Relaxed structures: Fm-3m Ir2P(111) on Fm-3m BaSe(100)

5 cells of Ir2P(111) on 3 of BaSe(100), with [1-21] along [001]; the film is strained by +1.4% and −2.4% in the plane and +1.0% along its normal. The learned potential PET-MAD placed the film on the substrate, for up to three pairs of terminations. DFT then relaxed up to 6 Å on each side of the interface, with the rest of the substrate held and the rest of the film rigid, and the same atoms of each slab alone.

The interface (18 Ba, 40 Ir, 20 P and 18 Se atoms), relaxed in r2SCAN+rVV10:
96
Lattice="4.6734 4.6734 0 -9.3468 4.6734 0 0 0 44.8" pbc="T T F"
Se 0.002 0.005 7.293
Ba -2.334 2.341 7.316
Ba 2.339 2.341 7.316
Se -4.672 4.679 7.293
Se 0.002 4.679 7.293
Ba -2.334 7.014 7.316
Ba 0.003 0.005 10.545
Ba -4.67 4.679 10.545
Ba 0.003 4.679 10.545
Se -2.335 2.343 10.551
Se 2.338 2.343 10.551
Se -2.335 7.017 10.551
Se 0 0 13.866
Ba -2.337 2.337 13.866
Ba 2.337 2.337 13.866
Se -4.673 4.673 13.866
Se 0 4.673 13.866
Ba -2.337 7.01 13.866
Ba 0 0 17.17
Se -2.337 2.337 17.17
Se 2.337 2.337 17.17
Ba -4.673 4.673 17.17
Ba 0 4.673 17.17
Se -2.337 7.01 17.17
Se -4.694 4.662 20.386
Ba -2.357 6.998 20.422
Ba -2.36 2.331 20.495
Ba 2.322 2.323 20.494
Se -0.008 4.652 20.475
Se 4.643 4.674 20.475
Ba -4.725 4.644 23.619
Se -2.396 6.972 23.64
Se -2.483 2.42 23.833
Ba -0.067 4.672 23.801
Se -6.951 6.888 23.834
Ba -4.693 9.3 23.799
Ir -2.417 6.962 26.15
Ir -3.264 3.227 26.231
Ir -6.149 6.119 26.232
Ir -0.539 0.452 26.659
Ir 0.415 4.167 26.663
P -5.499 3.879 26.879
P -1.807 4.84 27.123
P -4.538 7.574 27.124
P 1.081 1.968 27.194
P 1.935 5.786 27.192
Ir -7.56 4.42 27.911
Ir -4.009 5.371 27.854
Ir -0.287 6.492 27.914
Ir -1.222 2.65 28.079
Ir 2.62 3.484 28.077
Ir 0.99 1.883 29.541
Ir -1.844 4.846 29.523
Ir 1.853 5.689 29.539
Ir -4.529 7.534 29.525
Ir -5.516 3.861 29.606
P -1.216 2.548 30.402
P 2.519 3.486 30.403
P -7.703 4.434 30.377
P -3.982 5.395 30.382
P -0.27 6.348 30.375
Ir -0.597 0.36 31.154
Ir -3.346 3.202 31.177
Ir 0.332 4.105 31.154
Ir -6.171 6.027 31.179
Ir -2.426 6.949 31.207
Ir -1.223 2.54 32.793
Ir 2.515 3.475 32.793
Ir -7.766 4.41 32.793
Ir -4.027 5.344 32.793
Ir -0.289 6.279 32.793
P -0.605 0.356 33.592
P -3.409 3.16 33.592
P 0.33 4.095 33.592
P -6.213 5.964 33.592
P -2.474 6.899 33.592
Ir 0.946 1.903 34.42
Ir -5.597 3.772 34.42
Ir -1.859 4.707 34.42
Ir 1.88 5.642 34.42
Ir -4.663 7.511 34.42
Ir -3.454 3.112 35.966
Ir 0.285 4.047 35.966
Ir 4.024 4.981 35.966
Ir -6.258 5.916 35.966
Ir -2.519 6.851 35.966
P 0.891 1.852 36.88
P -5.652 3.721 36.88
P -1.913 4.655 36.88
P 1.826 5.59 36.88
P -4.717 7.46 36.88
Ir -1.284 2.477 37.546
Ir 2.455 3.412 37.546
Ir -7.827 4.346 37.546
Ir -4.088 5.281 37.546
Ir -0.349 6.216 37.546

The strained slab of Fm-3m Ir2P(111) alone (40 Ir and 20 P atoms), relaxed in r2SCAN+rVV10:
60
Lattice="4.6734 4.6734 0 -9.3468 4.6734 0 0 0 25.6" pbc="T T F"
Ir -0.563 0.426 7.244
Ir -3.367 3.231 7.244
Ir 0.372 4.165 7.244
Ir -6.171 6.035 7.244
Ir -2.432 6.969 7.244
P 0.996 1.983 7.956
P -5.547 3.852 7.956
P -1.808 4.787 7.956
P 1.93 5.722 7.956
P -4.612 7.591 7.956
Ir -1.191 2.599 8.784
Ir 2.548 3.534 8.784
Ir -7.734 4.469 8.784
Ir -3.995 5.403 8.784
Ir -0.256 6.338 8.784
Ir 0.963 1.944 10.354
Ir -5.58 3.814 10.354
Ir -1.841 4.748 10.354
Ir 1.897 5.683 10.354
Ir -4.645 7.553 10.354
P -1.228 2.561 11.195
P 2.511 3.496 11.195
P -7.771 4.43 11.195
P -4.032 5.365 11.195
P -0.293 6.3 11.195
Ir -0.605 0.376 11.984
Ir -3.409 3.18 11.984
Ir 0.33 4.115 11.984
Ir -6.213 5.984 11.984
Ir -2.474 6.919 11.984
Ir -1.255 2.525 13.602
Ir 2.484 3.46 13.602
Ir -7.797 4.395 13.602
Ir -4.059 5.329 13.602
Ir -0.32 6.264 13.602
P -0.636 0.341 14.401
P -3.44 3.145 14.401
P 0.299 4.079 14.401
P -6.244 5.949 14.401
P -2.505 6.883 14.401
Ir 0.914 1.888 15.229
Ir -5.628 3.757 15.229
Ir -1.89 4.692 15.229
Ir 1.849 5.627 15.229
Ir -4.694 7.496 15.229
Ir -3.485 3.097 16.775
Ir 0.254 4.031 16.775
Ir 3.992 4.966 16.775
Ir -6.289 5.901 16.775
Ir -2.55 6.836 16.775
P 0.86 1.836 17.689
P -5.683 3.706 17.689
P -1.944 4.64 17.689
P 1.794 5.575 17.689
P -4.748 7.444 17.689
Ir -1.315 2.462 18.356
Ir 2.424 3.397 18.356
Ir -7.858 4.331 18.356
Ir -4.119 5.266 18.356
Ir -0.381 6.201 18.356
